Relaxed structures: Fm-3m Rh(111) on Pm-3m ScRh3(111)

4 cells of Rh(111) on 1 of ScRh3(111), with [01-1] along [10-1]; the film is strained by +2.5% and +2.5% in the plane and −1.2% along its normal. The learned potential PET-MAD placed the film on the substrate, for up to three pairs of terminations. DFT then relaxed up to 6 Å on each side of the interface, with the rest of the substrate held and the rest of the film rigid, and the same atoms of each slab alone.

The interface (Rh42Sc6), relaxed in r2SCAN+rVV10:
48
Lattice="5.5025 0 0 -2.7513 4.7653 0 0 0 38.4" pbc="T T F"
Sc 2.754 1.59 7.147
Rh 0.002 1.598 7.233
Rh -1.369 3.971 7.23
Rh 1.371 3.97 7.23
Rh 1.388 0.804 9.388
Rh 4.114 0.802 9.39
Sc -0.002 3.181 9.424
Rh 2.75 3.162 9.389
Sc 0 0 11.632
Rh 2.751 0 11.632
Rh -1.376 2.383 11.632
Rh 1.376 2.383 11.632
Rh 0.001 1.591 13.883
Sc 2.751 1.59 13.881
Rh -1.373 3.969 13.882
Rh 1.372 3.968 13.882
Rh 1.374 0.793 16.123
Rh 4.124 0.794 16.128
Sc -0.002 3.177 16.107
Rh 2.75 3.176 16.123
Sc 2.75 4.764 18.297
Rh 1.383 2.376 18.371
Rh 4.125 2.381 18.371
Rh -0.001 4.763 18.371
Rh 1.392 0.791 20.549
Rh 0.004 3.171 20.473
Rh 2.759 3.159 20.55
Rh 4.122 0.793 20.555
Rh -0.006 1.592 22.686
Rh -1.378 3.969 22.689
Rh 1.367 3.969 22.686
Rh 2.746 1.588 22.753
Rh 1.369 2.382 24.855
Rh 4.124 2.381 24.858
Rh -0.004 4.762 24.859
Rh 2.749 4.762 24.854
Rh 1.372 0.793 27.023
Rh 4.123 0.793 27.023
Rh -0.004 3.175 27.023
Rh 2.747 3.175 27.023
Rh -0.002 1.581 29.163
Rh 2.749 1.581 29.163
Rh -1.378 3.964 29.163
Rh 1.373 3.964 29.163
Rh 1.375 2.378 31.259
Rh 4.126 2.378 31.259
Rh -0.001 4.761 31.259
Rh 2.751 4.761 31.259

The strained slab of Fm-3m Rh(111) alone (Rh24), relaxed in r2SCAN+rVV10:
24
Lattice="5.5025 0 0 -2.7513 4.7653 0 0 0 24" pbc="T T F"
Rh 1.375 0.788 6.675
Rh 4.126 0.788 6.675
Rh -0.001 3.171 6.675
Rh 2.75 3.171 6.675
Rh -0.004 1.583 8.772
Rh 2.748 1.583 8.772
Rh -1.379 3.966 8.772
Rh 1.372 3.966 8.772
Rh 1.373 2.378 10.91
Rh 4.124 2.378 10.91
Rh -0.003 4.761 10.91
Rh 2.749 4.761 10.91
Rh 1.374 0.792 13.088
Rh 4.125 0.792 13.088
Rh -0.002 3.174 13.088
Rh 2.749 3.174 13.088
Rh -0.001 1.58 15.228
Rh 2.751 1.58 15.228
Rh -1.376 3.963 15.228
Rh 1.375 3.963 15.228
Rh 1.377 2.377 17.325
Rh 4.128 2.377 17.325
Rh 0.001 4.759 17.325
Rh 2.753 4.759 17.325
